Relaxed point defects in Ag3SbO4 (P-43n)

Each is one defect in a periodic cell, named by the atoms that it adds and removes. Nearby atoms may have rearranged, and its site needn't be the most stable one. Unless it was free, the lattice is the bulk crystal's, which may come from another functional.

One O vacancy (Ag24O31Sb8, charge +1, atomic moments summing to 1 μB), loosely relaxed in r2SCAN:
63
Lattice="6.2707 -6.2707 -6.2707 6.2707 6.2707 -6.2707 6.2707 -6.2707 6.2707" pbc="T T T"
Sb 15.642 -3.118 -9.416
Ag 10.805 -0.002 -9.37
O 10.547 -2.026 -8.436
Ag 12.593 -3.113 -7.804
O 13.514 -1.019 -7.443
O 11.374 1.163 -7.177
Ag 9.448 -4.44 -6.379
Ag 15.733 -4.778 -6.281
Ag 9.406 -1.513 -6.31
Sb 12.5 -0.014 -6.187
Ag 9.374 1.365 -6.23
Sb 6.427 -6.095 -5.908
O 7.336 1.197 -5.351
O 11.406 -7.275 -5.234
O 13.686 -5.128 -5.227
O 11.408 -1.173 -5.124
O 5.171 -1.012 -5.117
Ag 6.27 3.168 -5.03
Ag 12.547 -3.16 -4.834
Ag 6.229 -3.164 -4.602
O 10.298 -4.354 -4.401
O 14.467 -8.331 -4.179
O 8.185 -2.108 -4.205
O 4.311 -4.243 -4.089
Ag 7.55 -6.279 -3.293
Ag 11.229 -6.34 -3.198
Sb 9.351 -3.236 -3.19
Ag 5.073 0.035 -3.182
Ag 8.029 -0.05 -3.239
Ag 14.157 -6.242 -3.109
Sb 3.167 -3.081 -3.069
Ag 10.95 0.023 -2.93
O 8.287 1.92 -2.172
O 8.253 -4.363 -2.103
O 14.477 -4.146 -2.082
O 10.506 -2.166 -2.123
O 2.234 1.965 -2.039
O 10.341 -8.288 -1.936
O 4.243 -2.059 -1.89
Ag 12.555 -2.998 -1.815
Ag 6.261 -3.168 -1.608
Ag 12.56 -9.457 -1.294
O 11.354 -5.262 -1.235
O 5.352 1.047 -1.245
O 13.599 -7.445 -1.064
O 7.498 -1.235 -0.986
O 1.174 -0.854 -0.955
O 11.534 -11.414 -0.893
Sb 12.475 -6.259 -0.068
Ag 9.311 -4.669 -0.079
Ag 9.343 -8.109 0.022
Ag 9.489 -1.368 -0.017
Ag 3.145 -1.191 0.012
Sb 6.365 -0.025 -0.047
O 11.422 -1.192 0.936
O 7.409 -5.312 1.215
O 10.471 -4.164 1.798
O 8.432 -8.246 2.027
Ag 6.266 -3.13 1.986
O 2.03 -2.028 1.981
O 4.331 -4.174 2.123
Sb 9.445 -3.155 3.035
Ag 7.531 -6.308 3.25

One Ag vacancy (Ag23O32Sb8, charge -1), loosely relaxed in r2SCAN:
63
Lattice="6.2707 -6.2707 -6.2707 6.2707 6.2707 -6.2707 6.2707 -6.2707 6.2707" pbc="T T T"
O 11.507 -1.064 -11.37
Sb 9.405 -3.131 -9.392
Ag 11.121 0.002 -9.413
O 14.505 -4.124 -8.317
O 10.573 -2.155 -8.253
O 8.418 1.95 -8.298
Ag 12.539 -3.149 -8.145
O 11.341 -5.199 -7.293
O 17.633 -5.185 -7.295
O 7.446 -1.18 -7.271
O 13.717 -1.231 -7.223
Sb 12.568 -6.231 -6.272
Ag 9.401 -5.037 -6.272
Ag 15.679 -4.968 -6.312
Sb 12.557 -0.054 -6.312
Sb 6.292 -0.041 -6.28
Sb 6.289 -6.219 -6.238
Ag 9.404 -1.305 -6.241
Ag 9.448 1.634 -6.232
O 7.448 -5.051 -5.313
O 13.72 -5.088 -5.283
O 11.358 -1.09 -5.258
O 11.601 -7.387 -5.104
O 7.316 1.069 -5.121
Ag 6.281 3.149 -4.77
Ag 6.268 -3.127 -4.408
Ag 12.503 -3.112 -4.382
O 14.691 -8.221 -4.251
O 10.559 -4.228 -4.229
O 8.237 -2.153 -4.231
O 14.484 -2.086 -4.192
O 10.441 1.995 -4.164
Sb 15.674 -3.14 -3.158
Sb 9.372 -9.331 -3.144
Ag 11.365 -6.276 -3.139
Ag 14.369 -6.27 -3.141
Sb 9.374 -3.22 -3.135
Ag 4.495 -0.001 -3.139
Ag 7.63 -0.004 -3.142
Ag 10.655 -0.005 -3.141
O 14.486 -10.451 -2.082
O 10.447 -2.006 -2.117
O 10.551 -8.324 -2.045
O 4.174 -2 -2.031
Ag 12.501 -9.431 -1.906
O 8.368 -4.24 -1.9
Ag 6.28 -3.149 -1.513
Ag 12.546 -3.11 -1.428
O 5.234 -5.209 -1.181
O 11.593 -5.157 -1.174
O 7.323 -1.07 -1.158
O 13.538 -1.095 -1.136
Ag 9.402 -7.51 -0.003
Ag 9.43 -4.541 0.022
Ag 3.165 -1.732 -0.029
Ag 9.452 -1.637 -0.049
O 11.342 -7.346 1.016
O 7.258 -5.177 1.131
Ag 6.274 -3.164 1.414
O 2.1 -2.035 1.891
O 10.566 -10.387 1.97
O 10.442 -4.275 2.022
Ag 7.665 -6.269 3.132

One Sb vacancy (Ag24O32Sb7, charge -1), relaxed in r2SCAN:
63
Lattice="6.2707 -6.2707 -6.2707 6.2707 6.2707 -6.2707 6.2707 -6.2707 6.2707" pbc="T T T"
Ag 10.995 0.067 -9.425
O 8.557 1.673 -8.38
O 8.544 -4.075 -8.308
O 14.374 -4.105 -8.302
O 10.452 -2.034 -8.103
O 16.98 -4.464 -7.997
Ag 12.453 -3.052 -8.021
O 7.441 -1.061 -7.359
O 11.431 1.086 -7.348
Ag 9.543 -4.499 -6.291
Ag 15.503 -4.474 -6.26
Sb 6.283 0.002 -6.274
Ag 9.358 1.603 -6.318
Ag 9.36 -1.588 -6.223
O 11.442 -7.342 -5.156
O 11.427 -1.077 -5.192
O 7.437 1.064 -5.184
O 13.674 -5.268 -5.106
O 8.113 -4.426 -4.536
Ag 6.071 -4.03 -4.487
Ag 12.634 -3.077 -4.541
Ag 6.479 4.064 -4.475
O 10.449 2.041 -4.438
O 16.546 -4.101 -4.287
O 10.729 -4.121 -4.167
O 8.549 -1.67 -4.163
Sb 9.222 -3.251 -3.291
Sb 3.335 3.287 -3.31
Ag 7.785 -6.284 -3.169
Ag 10.898 -6.139 -3.153
Ag 13.934 -6.403 -3.128
Ag 4.62 -0.123 -3.121
Ag 10.996 -0.059 -3.116
Ag 7.658 0.138 -3.146
Sb 9.604 -9.548 -2.963
Sb 15.497 -3.018 -2.986
O 10.358 -7.989 -2.111
O 4.469 -2.146 -2.124
O 10.279 -2.176 -1.99
Ag 12.749 -10.326 -1.8
O 8.368 -4.197 -1.816
Ag 12.346 -2.238 -1.793
Ag 6.369 -3.192 -1.739
O 1.848 -1.843 -1.741
O 7.406 -0.997 -1.166
O 7.432 -7.327 -1.1
O 11.427 -5.179 -1.081
O 5.166 1.074 -1.111
Ag 9.496 -7.855 -0.052
Sb 6.295 -6.269 0
Ag 3.276 -1.76 0.015
Ag 9.239 -1.788 -0.016
Sb 6.274 0.001 -0.001
Ag 9.497 -4.675 0.051
O 11.425 -7.358 1.075
O 7.432 -5.215 1.103
Ag 6.185 -3.217 1.743
O 10.712 -1.795 1.725
O 8.365 -8.35 1.809
O 2.273 -2.189 2.034
O 8.106 -2.159 2.028
O 10.362 -4.541 2.108
Ag 7.784 -6.255 3.167

One Sb vacancy (Ag24O32Sb7, charge -2, atomic moments summing to 1 μB), loosely relaxed in r2SCAN:
63
Lattice="6.2707 -6.2707 -6.2707 6.2707 6.2707 -6.2707 6.2707 -6.2707 6.2707" pbc="T T T"
Ag 10.876 0.171 -9.457
O 8.568 -3.96 -8.329
O 8.586 1.681 -8.306
O 14.426 -4.151 -8.198
O 10.475 -1.889 -8.197
O 17.038 -4.525 -7.955
O 8.077 4.416 -8.036
Ag 12.478 -3.047 -7.875
O 7.483 -1.012 -7.423
O 11.443 -5.099 -7.258
Ag 9.402 -4.787 -6.272
Ag 9.411 -1.801 -6.271
Sb 6.41 0.068 -6.284
Ag 9.447 1.694 -6.28
Ag 15.544 -4.443 -6.177
O 5.322 -1.097 -5.247
O 7.597 1.052 -5.153
O 13.653 -5.317 -5.065
O 11.477 -1.065 -5.147
Ag 6.167 -3.212 -4.909
O 8.016 -4.445 -4.544
Ag 12.554 -3.119 -4.531
O 14.598 -2.174 -4.496
Ag 6.488 4.013 -4.452
O 10.519 2.012 -4.395
O 16.607 -4.135 -4.224
O 8.564 -1.714 -4.249
O 4.245 1.813 -4.104
O 10.706 -4.221 -4.026
Sb 3.378 3.347 -3.352
Sb 9.165 -3.288 -3.305
Ag 7.621 -6.224 -3.203
Ag 7.604 0.092 -3.154
Ag 13.794 -6.377 -3.135
Ag 10.657 -6.215 -3.135
Ag 4.442 -0.063 -3.1
Sb 15.486 -3.026 -2.993
Ag 10.987 -0.184 -2.992
Sb 9.63 -9.616 -2.916
O 4.464 -2.078 -2.244
O 10.466 -8.083 -2.106
Ag 6.304 -3.169 -1.998
O 10.258 -2.184 -2.042
O 8.263 -4.116 -1.801
Ag 12.789 -10.314 -1.737
Ag 12.368 -2.82 -1.634
O 7.344 -7.251 -1.172
O 7.435 -0.948 -1.191
O 5.148 -5.095 -1.013
O 11.584 -4.99 -0.973
Ag 9.244 -1.893 -0.09
Ag 9.498 -7.822 -0.049
Sb 6.278 -6.224 0.023
Ag 9.514 -4.861 0.034
Ag 3.123 -1.54 0.017
Sb 6.269 -0.022 0
O 5.167 -1.21 0.977
O 7.453 -5.235 1.148
O 10.743 -1.754 1.65
Ag 6.229 -3.207 1.843
O 8.16 -2.176 1.893
O 2.275 -2.275 2.102
Ag 7.718 -6.301 3.189

One interstitial Ag atom (Ag25O32Sb8, charge +1), relaxed in r2SCAN:
65
Lattice="6.2707 -6.2707 -6.2707 6.2707 6.2707 -6.2707 6.2707 -6.2707 6.2707" pbc="T T T"
O 14.387 -2.103 -10.422
Ag 10.761 0.038 -9.439
Sb 15.59 -3.085 -9.335
O 10.492 -1.945 -8.354
O 8.408 -4.229 -8.255
Ag 12.569 -3.054 -7.845
O 11.257 1.113 -7.229
Ag 9.195 1.112 -6.375
Sb 12.562 -6.172 -6.282
Ag 9.424 -4.338 -6.347
Ag 9.356 -1.612 -6.302
Ag 15.683 -4.662 -6.247
Sb 12.491 0.047 -6.233
O 7.32 1.081 -5.283
O 7.233 -5.258 -5.152
O 11.365 -7.134 -5.147
O 13.61 -5.06 -5.148
O 5.121 -1.063 -5.06
O 11.455 -1.129 -5.141
Ag 12.568 -3.078 -4.871
Ag 6.293 -3.126 -4.775
Ag 6.187 3.109 -4.549
O 10.393 -4.262 -4.403
O 14.495 -8.277 -4.158
O 4.241 -4.238 -4.227
O 8.311 -1.998 -4.211
Sb 9.459 -3.134 -3.189
Ag 8.024 -0.019 -3.166
Ag 10.969 0.062 -3.208
Sb 15.68 -9.372 -3.145
Ag 7.384 -6.192 -3.135
Ag 11.192 -6.215 -3.106
Ag 14.101 -6.21 -3.087
Ag 5.068 0.054 -3.138
O 14.535 -4.111 -2.119
O 4.376 -2.072 -2.07
O 10.615 -2.085 -2.107
O 8.371 -4.202 -2.043
O 8.34 1.907 -2.046
O 10.312 -8.187 -1.947
Ag 6.398 -3.168 -1.91
Ag 12.567 -3.122 -1.905
Ag 12.483 -9.406 -1.327
O 7.273 -7.247 -1.176
O 5.267 1.15 -1.227
O 13.485 -7.424 -1.103
O 11.297 -5.202 -1.117
O 1.143 -1.023 -1.091
O 7.365 -1.13 -0.987
Ag 9.333 -1.351 -0.055
Sb 12.427 -0.028 -0.075
Ag 9.325 -8.012 0.001
Sb 12.399 -6.283 -0.016
Ag 9.337 -4.415 -0.01
Ag 4.383 -2.894 0.028
Ag 2.856 -0.706 0.545
O 11.272 -1.134 0.95
O 7.36 -5.161 1.123
O 8.415 -8.166 1.992
O 10.442 -4.184 1.952
O 4.293 -4.002 2.073
Ag 6.326 -3.097 2.071
Sb 9.443 -9.324 3.091
Ag 7.624 -6.213 3.15
O 5.165 -5.117 5.07

One interstitial Sb atom (Ag24O32Sb9, charge +5), relaxed in r2SCAN:
65
Lattice="6.2707 -6.2707 -6.2707 6.2707 6.2707 -6.2707 6.2707 -6.2707 6.2707" pbc="T T T"
O 11.503 -1.035 -11.29
Ag 11.277 0.098 -9.343
O 10.431 -1.843 -8.193
O 8.325 2.047 -8.175
Ag 12.597 -3.094 -7.576
O 13.615 -1.086 -7.353
O 11.65 -5.128 -7.336
O 11.377 1.101 -7.298
Sb 7.454 -2.985 -6.431
Ag 15.724 -4.471 -6.28
Ag 9.424 1.522 -6.262
Sb 6.334 6.17 -6.253
Ag 9.72 -5.073 -6.238
Ag 9.866 -1.948 -6.114
O 7.537 -4.987 -5.568
O 7.483 1.09 -5.158
O 13.751 -5.254 -5.085
O 11.589 -1.024 -5.045
Ag 12.58 -3.2 -4.641
O 8.478 -2.246 -4.393
O 14.634 -8.137 -4.346
O 16.776 -4.281 -4.277
O 14.561 -2.111 -4.284
O 10.425 2.007 -4.301
Ag 6.156 3.075 -4.274
O 8.129 4.18 -4.263
Ag 5.965 -2.557 -4.183
O 10.647 -4.335 -4.106
O 4.168 2.062 -4.029
Ag 10.811 -6.382 -3.171
Ag 7.93 -6.348 -3.22
Sb 15.64 -3.216 -3.162
Ag 7.522 -0.045 -3.184
Sb 9.247 3.047 -3.205
Sb 15.674 -9.156 -3.14
Ag 13.757 -6.248 -3.095
Sb 9.456 -3.28 -3.056
Ag 11.194 -0.06 -3.092
Ag 4.476 0.047 -3
Ag 12.109 -9.871 -2.327
O 10.41 -8.35 -2.181
O 4.348 -2.103 -2.221
O 8.199 -4.37 -2.134
O 14.421 -10.101 -1.96
O 10.475 -2.095 -1.961
O 8.358 1.901 -1.974
Ag 12.591 -3.051 -1.789
Ag 6.327 -3.168 -1.559
O 7.54 -1.115 -1.196
O 13.48 -7.285 -1.101
O 11.383 -4.897 -1.084
O 1.205 -1.166 -1.079
O 11.387 0.874 -1.08
Ag 9.385 -7.783 -0.064
Ag 3.22 -1.613 -0.053
Sb 6.329 -6.201 0.039
Sb 12.47 -6.027 -0.023
Ag 9.52 -1.654 0.003
Sb 6.466 -0.043 -0.025
Ag 9.424 -4.801 0.052
O 5.236 -1.167 0.923
O 11.269 -7.089 1.003
O 7.433 -5.068 1.122
Ag 6.313 -3.095 1.254
Ag 7.834 -6.286 3.143

One interstitial Sb atom (Ag24O32Sb9, charge +3), relaxed in r2SCAN:
65
Lattice="6.2707 -6.2707 -6.2707 6.2707 6.2707 -6.2707 6.2707 -6.2707 6.2707" pbc="T T T"
Ag 10.839 -0.011 -9.545
Sb 9.347 -3.171 -9.217
O 8.602 1.991 -8.592
O 14.416 -4.018 -8.454
O 10.365 -1.916 -8.214
O 8.363 -4.378 -8.087
Ag 12.448 -2.932 -7.835
O 11.267 1.214 -7.351
O 11.375 -4.991 -7.31
O 7.247 4.676 -7.243
Ag 15.623 -4.628 -6.412
Ag 9.252 1.188 -6.416
Ag 9.341 -1.549 -6.157
Sb 12.441 -6.038 -6.133
Ag 9.393 -4.292 -6.055
Sb 6.215 -0.148 -6.128
O 6.943 -5.918 -5.589
O 11.56 -1.067 -5.301
O 7.408 1.078 -5.275
O 13.658 -4.96 -5.14
O 11.338 -7.049 -4.956
Ag 12.665 -2.965 -4.925
O 5.276 -1.209 -4.879
Ag 6.669 -3.283 -4.813
Ag 6.153 3.01 -4.506
O 8.113 -8.102 -4.366
O 10.499 -4.044 -4.154
O 4.151 2.044 -4.099
O 8.498 -1.781 -3.978
O 14.371 -8.403 -3.944
Ag 11.003 0.28 -3.593
Sb 3.406 -3.131 -3.386
Ag 7.356 -5.606 -3.255
Sb 9.26 -9.099 -3.143
Ag 14.194 -6.311 -3.045
Ag 11.286 -6.117 -2.955
Ag 5.028 0.085 -3.002
Ag 8.039 0.191 -3.031
Sb 9.644 -2.883 -2.92
O 4.483 -2.116 -2.175
Ag 12.733 -3.732 -2.06
O 10.312 -8.076 -1.964
Ag 6.512 -3.041 -1.997
O 11.048 -1.968 -1.941
O 8.507 -3.949 -1.818
O 7.291 -7.079 -1.447
O 11.269 0.913 -1.426
Ag 12.365 -9.614 -1.306
O 13.441 -7.616 -0.995
O 11.328 -5.278 -0.869
O 7.175 -0.971 -0.95
Sb 11.852 -0.649 -0.505
Sb 6.27 -6.132 -0.153
Ag 4.392 -2.695 -0.065
Ag 9.316 -7.889 -0.015
Ag 9.375 -4.915 0.152
Ag 8.943 -1.383 0.183
Sb 2.31 -0.729 0.252
O 7.332 -5.092 1.033
O 10.953 -1.407 0.982
O 10.758 -10.499 1.763
O 4.107 -3.791 1.922
O 8.507 -8.158 2.022
Ag 6.226 -3.18 2.111
Ag 8.202 -6.195 3.068

O in place of one Ag atom (Ag23O33Sb8, charge +1), loosely relaxed in r2SCAN:
64
Lattice="6.2707 -6.2707 -6.2707 6.2707 6.2707 -6.2707 6.2707 -6.2707 6.2707" pbc="T T T"
O 11.518 -1.04 -11.343
Ag 11.506 -0.034 -9.404
Sb 9.455 3.015 -9.397
O 14.495 -4.096 -8.23
O 10.478 -2.081 -8.215
O 8.493 1.91 -8.182
Ag 12.495 -3.073 -8.093
O 11.52 0.992 -7.476
O 7.473 -1.114 -7.412
O 11.361 -5.067 -7.241
O 13.663 -1.341 -6.967
Ag 9.396 -4.901 -6.265
Ag 15.64 -4.833 -6.279
Ag 9.393 -1.618 -6.267
Sb 6.314 -0.076 -6.301
Sb 12.535 -6.19 -6.249
Sb 12.512 -0.041 -6.222
Ag 9.484 1.817 -6.177
O 7.403 -4.992 -5.41
O 13.723 -5.179 -5.141
O 11.225 -0.94 -5.12
O 7.391 0.948 -5.111
Ag 6.146 3.01 -4.694
O 8.231 3.889 -4.661
Ag 6.276 -3.15 -4.488
O 14.685 -8.179 -4.326
Ag 12.527 -3.093 -4.288
O 8.293 -2.109 -4.336
O 10.393 2.093 -4.155
O 10.585 -4.161 -4.149
O 14.513 -2.153 -4.091
O 8.383 -7.606 -3.474
Sb 15.637 -9.335 -3.153
Ag 10.899 -6.28 -3.111
Ag 13.818 -6.25 -3.124
Sb 9.396 -3.088 -3.114
Ag 4.525 0.004 -3.129
Ag 7.465 0.019 -3.128
Ag 11.133 0.091 -3.126
Sb 9.364 -9.281 -3.033
O 4.325 -2.07 -2.14
Ag 12.533 -9.474 -1.994
O 10.408 -1.866 -2.048
O 10.655 -8.381 -1.947
O 8.333 -4.099 -1.91
Ag 6.304 -3.136 -1.641
Ag 12.551 -3.139 -1.36
O 7.343 -0.944 -1.164
O 11.533 -5.142 -1.076
O 13.556 -1.107 -1.142
O 11.271 1.007 -1.077
Ag 3.179 -1.515 -0.174
Sb 12.534 -12.501 -0.002
Ag 9.396 -4.651 0.002
Ag 9.438 -1.73 -0.035
Ag 9.411 -7.583 0.102
O 11.41 -7.432 1.003
O 7.265 -5.116 1.132
O 5.193 -1.098 1.076
Ag 6.23 -3.107 1.327
O 10.54 -10.51 1.919
O 10.435 -4.256 2.057
Ag 7.832 -6.293 3.103
O 8.209 -4.179 4.133

O in place of one Ag atom (Ag23O33Sb8, charge +3), loosely relaxed in r2SCAN:
64
Lattice="6.2707 -6.2707 -6.2707 6.2707 6.2707 -6.2707 6.2707 -6.2707 6.2707" pbc="T T T"
O 10.514 1.974 -10.406
Ag 10.68 -0.002 -9.367
Sb 9.407 3.124 -9.364
O 10.531 -2.006 -8.369
O 8.37 -4.187 -8.196
O 8.246 2.132 -8.206
Ag 12.491 -3.114 -7.726
O 11.423 -5.115 -7.349
O 7.455 -1.097 -7.337
O 13.628 -1.302 -7.066
Sb 12.556 -6.253 -6.286
Ag 9.422 -4.663 -6.264
Ag 15.712 -5 -6.226
Ag 9.405 -1.354 -6.227
Ag 9.394 1.567 -6.201
Sb 6.385 -6.348 -6.128
O 7.388 -4.964 -5.288
O 11.323 -7.268 -5.224
O 13.703 -5.168 -5.199
O 5.177 -1.158 -5.159
O 7.264 1.178 -5.214
O 11.31 -0.942 -5.097
O 5.187 5.047 -5.147
Ag 6.178 3.095 -4.856
O 8.006 4.516 -4.943
Ag 6.248 -3.132 -4.822
Ag 12.515 -3.071 -4.64
O 10.46 -4.206 -4.337
O 8.289 -2.01 -4.145
O 8.51 -7.702 -3.619
Ag 11.13 -6.327 -3.187
Ag 8.045 0.003 -3.16
Ag 14.001 -6.261 -3.131
Sb 9.372 -3.207 -3.117
Ag 4.947 0.027 -3.132
Ag 11.038 0.01 -3.029
Sb 9.446 -9.321 -2.917
O 8.163 2.042 -2.174
O 10.579 -2.201 -2.016
O 4.313 -2.062 -2.022
O 8.294 -4.173 -1.885
Ag 6.302 -3.165 -1.808
Ag 12.529 -3.173 -1.817
Ag 12.593 -9.555 -1.644
O 10.593 -8.514 -1.63
O 11.32 -5.35 -1.16
O 1.185 -0.983 -1.182
O 5.16 -5.122 -1.062
O 7.36 -1.144 -1.076
O 11.393 0.901 -0.963
Ag 3.181 -1.487 -0.224
Sb 6.251 -6.251 0.025
Sb 12.521 -6.308 -0.028
Ag 9.377 -4.709 -0.004
Ag 9.423 -1.586 -0.034
Ag 9.383 -7.69 0.142
O 7.388 -5.185 1.142
Ag 6.237 -3.07 1.806
O 10.46 -4.274 1.979
O 4.186 -3.943 2.02
O 8.254 -2.114 1.997
O 8.323 -8.317 2.066
Ag 7.579 -6.216 3.121
Sb 9.413 -3.143 3.118

O in place of one Sb atom (Ag24O33Sb7, charge +3), relaxed in r2SCAN:
64
Lattice="6.2707 -6.2707 -6.2707 6.2707 6.2707 -6.2707 6.2707 -6.2707 6.2707" pbc="T T T"
O 12.423 0.035 -11.968
O 11.677 -0.802 -11.18
Sb 9.473 -3.155 -9.335
Ag 11.097 0.321 -9.3
Sb 15.825 -3.297 -9.232
O 8.514 1.679 -8.311
O 10.464 -2.017 -8.167
Ag 12.502 -3.135 -7.835
O 13.55 -1.114 -7.276
O 11.319 1.061 -7.176
Ag 9.305 -4.637 -6.258
Ag 15.49 -4.499 -6.279
Ag 9.351 1.671 -6.276
Ag 9.419 -1.731 -6.198
O 13.529 -5.16 -5.177
O 7.426 1.107 -5.231
O 11.4 -7.335 -5.146
O 5.222 -1.071 -5.138
O 6.935 -5.389 -4.945
Ag 6.071 -3.253 -4.866
Ag 12.542 -3.145 -4.856
O 11.556 -1.056 -4.887
Ag 6.382 3.271 -4.497
O 10.441 2.017 -4.426
O 10.405 -4.262 -4.319
O 16.468 -4.059 -4.325
O 8.265 -2.023 -4.257
O 4.404 2.269 -4.284
O 8.427 3.975 -4.27
O 14.595 -8.344 -4.172
Ag 11.247 -6.25 -3.163
Ag 14.393 -6.331 -3.226
Sb 9.329 -3.192 -3.168
Ag 4.943 -0.055 -3.189
Ag 7.867 -0.022 -3.168
Ag 7.806 -6.568 -3.128
Ag 11.342 0.251 -3.072
Sb 15.484 -3.014 -2.956
O 8.184 -4.337 -2.152
O 10.113 -7.941 -2.065
O 2.103 1.913 -2.054
Ag 6.296 -3.287 -1.99
O 4.463 -2.234 -2.035
O 8.152 1.965 -2.041
O 10.291 -2.094 -1.933
Ag 12.38 -2.165 -1.772
O 10.821 -10.63 -1.736
O 1.883 -1.844 -1.652
Ag 12.47 -9.265 -1.478
O 5.12 1 -1.231
O 13.626 -7.446 -1.094
O 11.361 -5.238 -1.137
O 7.405 -1.111 -1.097
Sb 6.238 -0.031 -0.069
Ag 9.387 -7.966 0.001
Sb 12.552 -6.248 -0.048
Ag 9.442 -4.918 -0.03
Ag 3.288 -1.7 0.024
Sb 6.271 -6.249 0.137
Ag 9.309 -1.951 0.071
O 7.489 -5.112 1.084
Ag 6.242 -3.145 1.755
O 8.407 -8.131 1.951
Ag 8.02 -6.289 3.135

O in place of one Sb atom (Ag24O33Sb7, charge +2, atomic moments summing to 0.9 μB), loosely relaxed in r2SCAN:
64
Lattice="6.2707 -6.2707 -6.2707 6.2707 6.2707 -6.2707 6.2707 -6.2707 6.2707" pbc="T T T"
O 12.415 0.027 -12.049
O 11.635 -0.786 -11.262
Sb 9.459 -3.144 -9.341
Ag 11.161 0.306 -9.32
Sb 15.83 -3.297 -9.219
Sb 9.215 3.253 -9.214
O 8.516 1.669 -8.309
O 10.458 -2.005 -8.181
Ag 12.493 -3.135 -7.852
O 13.564 -1.109 -7.26
O 11.325 1.047 -7.183
Ag 9.264 -4.661 -6.25
Ag 15.493 -4.489 -6.258
Ag 9.366 1.648 -6.272
Ag 9.426 -1.738 -6.199
O 13.514 -5.15 -5.176
O 5.207 -1.04 -5.173
O 7.443 1.094 -5.249
O 11.396 -7.337 -5.134
O 6.952 -5.414 -5.019
Ag 12.536 -3.135 -4.854
O 11.567 -1.05 -4.883
Ag 6.073 -3.235 -4.83
O 10.45 2.025 -4.42
Ag 6.38 3.219 -4.443
O 10.398 -4.275 -4.317
O 16.476 -4.064 -4.305
O 8.256 -2.048 -4.269
O 4.366 2.278 -4.303
O 8.421 3.956 -4.255
O 14.584 -8.334 -4.179
Ag 14.431 -6.326 -3.241
Ag 11.278 -6.246 -3.16
Sb 9.322 -3.202 -3.172
Ag 4.963 -0.063 -3.191
Ag 7.842 -0.018 -3.165
Ag 7.758 -6.58 -3.135
Ag 11.354 0.246 -3.048
O 10.112 -7.933 -2.068
O 8.197 -4.341 -2.132
O 2.085 1.935 -2.056
Ag 6.302 -3.288 -1.97
O 4.452 -2.255 -1.994
O 10.291 -2.092 -1.956
O 8.155 1.982 -2.014
Ag 12.377 -2.182 -1.794
O 10.823 -10.627 -1.724
O 1.871 -1.872 -1.639
Ag 12.48 -9.264 -1.46
O 5.087 0.987 -1.209
O 13.631 -7.426 -1.123
O 11.377 -5.206 -1.15
O 7.394 -1.118 -1.074
Sb 12.56 -6.237 -0.072
Sb 6.225 -0.03 -0.061
Ag 9.397 -7.952 0.004
Ag 9.451 -4.895 -0.029
Ag 3.276 -1.722 0.048
Sb 6.281 -6.243 0.144
Ag 9.348 -1.898 0.07
O 7.486 -5.089 1.081
Ag 6.239 -3.142 1.77
O 8.423 -8.136 1.957
Ag 8.023 -6.288 3.157

Ag in place of one O atom (Ag25O31Sb8, charge +1), loosely relaxed in r2SCAN:
64
Lattice="6.2707 -6.2707 -6.2707 6.2707 6.2707 -6.2707 6.2707 -6.2707 6.2707" pbc="T T T"
Sb 12.514 -0.022 -12.457
Ag 11.011 -0.025 -9.547
O 10.437 -1.98 -8.387
Ag 12.488 -3.202 -7.722
O 11.408 1.027 -7.412
O 13.479 -1.262 -7.253
Ag 9.363 -1.506 -6.388
Ag 9.424 1.423 -6.353
Ag 15.679 -4.881 -6.289
Ag 9.351 -4.509 -6.34
Sb 12.46 -0.037 -6.22
O 7.396 1.297 -5.37
O 13.639 -5.175 -5.311
O 11.353 -7.267 -5.204
O 11.337 -1.041 -5.063
Ag 12.609 -3.118 -4.737
O 10.463 -4.157 -4.488
Ag 6.169 -2.836 -4.546
Ag 6.261 3.254 -4.419
O 8.247 -1.985 -4.323
O 4.368 -4.123 -4.182
O 8.264 -8.173 -4.139
Ag 7.396 -5.277 -4.144
Ag 11.448 -6.188 -3.26
Sb 9.462 -3.058 -3.296
Ag 8.024 -0.007 -3.256
Ag 14.321 -6.307 -3.239
Ag 5.05 0.022 -3.181
Sb 9.349 3.114 -3.198
Sb 3.173 -3.101 -3.079
Ag 11.022 0.103 -3.046
O 8.282 -4.275 -2.371
Ag 8.892 -6.506 -2.169
O 14.539 -4.296 -2.175
O 8.273 1.921 -2.185
O 10.518 -2.067 -2.094
O 10.384 -8.379 -1.975
O 2.08 1.978 -2.01
O 4.181 -2.027 -1.898
Ag 12.574 -3.089 -1.756
Ag 6.246 -3.222 -1.498
Ag 12.522 -9.404 -1.294
O 11.354 -5.128 -1.257
O 13.556 -1.066 -1.153
O 5.195 1.05 -1.231
O 13.512 -7.358 -1.147
O 7.336 -1.22 -1.13
O 11.448 -11.408 -1.039
Sb 12.522 -6.112 -0.103
Ag 9.294 -1.519 -0.07
Sb 6.258 -0.045 -0.09
Ag 9.402 -4.845 0.045
Ag 3.006 -1.273 0.027
Ag 9.465 -8.237 0.072
O 11.218 -1.196 0.89
O 7.382 -5.185 1.024
O 11.404 -7.109 1.075
O 4.265 -4.12 1.94
O 8.39 -8.297 2.015
O 10.538 -4.153 1.982
Ag 6.219 -3.12 1.955
O 8.176 -2.124 2.048
Ag 7.624 -6.286 3.092
Sb 9.382 -3.165 3.11
